Relaxed structures: In0.5625Al0.4375As/In0.3125Ga0.6875As on InP(001)

Each layer is strained to the substrate's lattice, and an alloy is one quasirandom cell.

A superlattice of the two layers (Al11As48Ga15In22), relaxed in r2SCAN:
96
Lattice="8.3226 0 0 0 8.3226 0 0 0 34.8034" pbc="T T T"
Al 4.156 4.192 0.83
In 8.321 4.192 0.817
In 0 8.281 0.821
In 4.162 8.287 0.866
As 6.145 4.16 2.297
As 2.174 4.276 2.262
As 2.068 8.218 2.415
As 6.254 0.002 2.45
Al 6.229 2.13 3.732
Al 6.229 6.194 3.721
In 2.091 2.134 3.773
Al 2.091 6.193 3.767
As 4.174 6.137 5.1
As 8.308 6.123 5.08
As 4.284 2.178 5.214
As 8.2 2.187 5.193
Al 4.198 4.193 6.607
Al 8.284 4.191 6.604
In 4.201 8.285 6.607
In 8.275 8.283 6.604
As 2.08 4.165 7.897
As 6.241 4.277 8.02
As 2.085 0.003 8.103
As 6.229 8.218 8.229
In 2.1 2.146 9.577
In 6.225 2.142 9.577
In 2.098 6.184 9.579
Al 6.228 6.188 9.579
As 8.212 6.222 10.998
As 8.321 2.085 11.115
As 4.276 6.117 11.069
As 4.165 2.195 11.185
Al 4.201 4.192 12.599
In 8.278 4.192 12.624
In 4.2 8.284 12.568
In 8.272 8.278 12.62
As 2.185 4.275 13.995
As 6.13 4.163 14.143
As 2.101 8.215 14.107
As 6.205 0.001 14.253
In 2.119 2.121 15.495
Al 6.196 2.117 15.549
Al 2.117 6.205 15.49
Al 6.2 6.209 15.542
As 0.021 6.216 16.782
As 8.234 2.097 16.901
As 4.134 6.147 16.926
As 4.243 2.184 17.042
In 0.016 4.198 18.443
In 0.018 8.28 18.395
In 4.146 8.291 18.443
Ga 4.152 4.204 18.458
As 6.154 4.27 19.882
As 6.257 8.217 19.948
As 2.07 0.004 20.027
As 2.171 4.163 19.959
In 6.232 2.097 21.345
Ga 6.229 6.23 21.344
Ga 2.097 2.095 21.372
Ga 2.095 6.232 21.356
As 4.177 6.244 22.723
As 8.308 6.227 22.704
As 0.089 2.089 22.806
As 4.077 2.078 22.827
Ga 0.001 4.19 24.114
Ga 4.162 4.193 24.117
Ga 0.001 8.288 24.12
Ga 4.161 8.29 24.123
As 2.08 4.262 25.435
As 6.228 0.003 25.512
As 6.243 4.161 25.487
As 2.092 8.222 25.459
In 2.098 2.095 26.894
Ga 6.227 2.099 26.891
Ga 2.093 6.227 26.872
Ga 6.231 6.229 26.874
As 0.013 6.248 28.191
As 8.225 2.071 28.305
As 4.149 6.157 28.259
As 4.259 2.179 28.375
In 0.008 4.197 29.798
Ga 4.166 4.206 29.781
In 0.008 8.282 29.831
In 4.161 8.292 29.787
As 6.144 4.271 31.229
As 2.185 4.162 31.284
As 2.11 0.005 31.405
As 6.222 8.218 31.352
Ga 2.132 2.114 32.725
In 6.205 2.117 32.722
Ga 2.126 6.213 32.708
Ga 6.201 6.209 32.715
As 8.316 6.224 33.995
As 0.104 2.086 34.104
As 4.172 6.149 34.135
As 4.068 2.17 34.243
